Relaxed structures: YTeF

In YTeF, every Y atom was replaced by Nd, Lu or Bi. Each began in the structure of YTeF, and the atoms and the lattice relaxed within its symmetry.

YTeF (R-3m), relaxed in HSE06:
{"group": "R-3m", "cell": {"a": 4.148, "c": 29.499}, "sites": [["F", "6c", 0, 0, 0.3272], ["Te", "6c", 0, 0, 0.1046], ["Y", "3a", 0, 0, 0], ["Y", "3b", 0, 0, 0.5]]}

YTeF (R-3m), relaxed in r2SCAN:
{"group": "R-3m", "cell": {"a": 4.154, "c": 29.486}, "sites": [["F", "6c", 0, 0, 0.3278], ["Te", "6c", 0, 0, 0.1043], ["Y", "3a", 0, 0, 0], ["Y", "3b", 0, 0, 0.5]]}

LuTeF (R-3m), relaxed in HSE06:
{"group": "R-3m", "cell": {"a": 4.099, "c": 28.938}, "sites": [["F", "6c", 0, 0, 0.3272], ["Lu", "3a", 0, 0, 0], ["Lu", "3b", 0, 0, 0.5], ["Te", "6c", 0, 0, 0.1048]]}

LuTeF (R-3m), relaxed in r2SCAN:
{"group": "R-3m", "cell": {"a": 4.085, "c": 28.796}, "sites": [["F", "6c", 0, 0, 0.3274], ["Lu", "3a", 0, 0, 0], ["Lu", "3b", 0, 0, 0.5], ["Te", "6c", 0, 0, 0.1046]]}

BiTeF (R-3m), unstable to distortion according to a learned potential, relaxed in PBEsol:
{"group": "R-3m", "cell": {"a": 4.254, "c": 29.764}, "sites": [["Bi", "3a", 0, 0, 0], ["Bi", "3b", 0, 0, 0.5], ["F", "6c", 0, 0, 0.3271], ["Te", "6c", 0, 0, 0.1043]]}

BiTeF (R-3m), unstable to distortion according to a learned potential, relaxed in r2SCAN:
{"group": "R-3m", "cell": {"a": 4.29, "c": 29.932}, "sites": [["Bi", "3a", 0, 0, 0], ["Bi", "3b", 0, 0, 0.5], ["F", "6c", 0, 0, 0.3311], ["Te", "6c", 0, 0, 0.1043]]}
